Relaxed structures from a DFT study of gaseous GeHCl; name: chlorogermylene

They can include metastable forms and fragments. An ion may have rearranged or come apart. Learned potentials proposed many of the starting structures.

The neutral form of GeHCl (1 Cl, 1 Ge and 1 H atoms, singlet), relaxed in ωB97X-D3(BJ):
3
pbc="F F F"
Ge -0.758 0.425 0.003
H 0.297 0.513 -1.186
Cl 0.461 -0.939 1.183

The cation of GeHCl (1 Cl, 1 Ge and 1 H atoms, charge +1, doublet), relaxed in ωB97X-D3(BJ):
3
pbc="F F F"
Ge -0.568 0.33 0.016
H 0.199 0.626 -1.323
Cl 0.369 -0.956 1.307

The anion of GeHCl (1 Cl, 1 Ge and 1 H atoms, charge -1, doublet), relaxed in ωB97X-D3(BJ):
3
pbc="F F F"
Ge -0.791 0.484 -0.019
H 0.281 0.521 -1.224
Cl 0.51 -1.005 1.243
